Relaxed structures: MgSe/MgSe0.75Te0.25 on InP(001)

Each layer is strained to the substrate's lattice, and an alloy is one quasirandom cell.

A superlattice of the two layers (Mg48Se42Te6), relaxed in r2SCAN:
96
Lattice="8.3226 0 0 0 8.3226 0 0 0 36.8616" pbc="T T T"
Mg 0.019 0.005 0.715
Mg 8.32 4.154 0.679
Mg 4.144 0.106 0.822
Mg 4.163 4.052 0.788
Se 6.272 0.018 2.249
Se 2.05 4.141 2.241
Se 6.272 4.141 2.24
Se 2.052 0.018 2.284
Mg 2.077 6.231 3.741
Mg 6.246 6.239 3.731
Mg 2.058 2.091 3.781
Mg 6.265 2.081 3.77
Se 4.165 2.083 5.248
Se 4.164 6.239 5.236
Se 8.32 6.239 5.248
Se 8.32 2.083 5.292
Mg 4.162 4.164 6.749
Mg 4.161 8.319 6.746
Mg 8.322 4.172 6.767
Mg 0 8.311 6.764
Se 2.085 4.164 8.257
Se 6.237 4.164 8.256
Se 2.085 8.32 8.258
Se 6.237 8.32 8.257
Mg 2.081 2.081 9.758
Mg 6.241 2.082 9.755
Mg 2.082 6.241 9.761
Mg 6.24 6.24 9.758
Se 4.163 2.086 11.258
Se 8.32 2.086 11.258
Se 4.163 6.236 11.258
Se 8.32 6.236 11.258
Mg 4.171 8.32 12.747
Mg 4.162 4.163 12.767
Mg 8.322 4.162 12.771
Mg 8.312 8.322 12.75
Se 2.083 8.317 14.225
Se 2.083 4.166 14.273
Se 6.239 4.166 14.276
Se 6.239 8.318 14.262
Mg 2.092 2.055 15.736
Mg 6.23 2.076 15.764
Mg 6.239 6.247 15.782
Mg 2.083 6.268 15.755
Se 0.013 2.05 17.225
Se 4.148 2.048 17.268
Se 0.013 6.275 17.269
Se 4.148 6.275 17.279
Mg 0.094 4.141 18.687
Mg 4.067 4.159 18.721
Mg 4.169 0.004 18.84
Mg 8.314 0.026 18.801
Se 2.062 0.028 20.313
Se 2.064 4.131 20.307
Se 6.261 0.036 20.357
Te 6.258 4.131 20.357
Mg 1.977 6.24 21.761
Mg 2.076 2.079 21.871
Mg 6.36 6.354 21.932
Mg 6.246 1.975 22.05
Se 0.063 2.067 23.479
Se 4.099 2.069 23.471
Se 0.068 6.254 23.474
Te 4.109 6.252 23.471
Mg 0.112 4.161 24.987
Mg 0.127 8.322 25.002
Mg 4.041 0.11 25.109
Mg 4.051 4.05 25.095
Se 2.053 0.013 26.685
Te 6.271 0.009 26.682
Se 2.053 4.149 26.685
Te 6.27 4.154 26.687
Mg 2.066 2.07 28.207
Mg 2.08 6.254 28.192
Mg 6.241 6.244 28.448
Mg 6.246 2.08 28.459
Se 0.074 2.055 29.823
Se 4.082 2.053 29.827
Se 0.077 6.27 29.829
Se 4.083 6.27 29.83
Mg 0.133 4.151 31.27
Mg 4.023 4.161 31.288
Mg 0.029 0.016 31.372
Mg 4.126 0.001 31.396
Se 2.063 0.026 32.929
Se 6.254 0.033 32.867
Se 2.066 4.132 32.931
Te 6.251 4.135 32.875
Mg 1.969 6.241 34.379
Mg 2.077 2.075 34.491
Mg 6.361 6.358 34.452
Mg 6.239 1.971 34.564
Se 0.015 2.061 36.039
Se 4.141 2.062 36.043
Se 0.022 6.259 36.048
Te 4.145 6.256 36.036
